Relaxed surfaces of CaBi2O4 (C2/m)

Miller indices refer to the conventional cell with roughly a = 19.3 Å, b = 4.3 Å, c = 6.0 Å, beta = 96.0°. A slab's termination, or an adsorbate's site, needn't be the most stable one. Unless it was free, the lattice is the bulk crystal's, which may come from another functional.

A (100) slab (8 Bi, 4 Ca and 16 O atoms), relaxed in r2SCAN:
28
Lattice="4.2503 0 0 0 5.9748 0 0 0 31.1287" pbc="T T F"
Bi 0 0.553 7.513
O 0 4.405 7.761
O 2.125 5.888 7.907
Bi 2.125 3.703 7.967
O 0 1.28 9.41
O 2.125 3.801 9.972
Ca 2.125 0.122 10.498
Ca 0 3.002 10.972
O 0 5.298 11.508
O 2.125 1.851 12.047
Bi 0 5.391 13.514
O 0 3.21 13.577
O 2.125 4.69 13.743
Bi 2.125 2.556 13.958
Bi 2.125 5.66 17.171
O 2.125 3.526 17.386
Bi 0 2.824 17.614
O 0 5.005 17.552
O 2.125 0.39 19.082
O 0 2.917 19.621
Ca 0 5.214 20.156
Ca 2.125 2.118 20.631
O 2.125 4.414 21.157
O 0 0.961 21.719
O 2.125 2.327 23.222
Bi 2.125 4.512 23.161
O 0 3.811 23.367
Bi 0 1.688 23.616
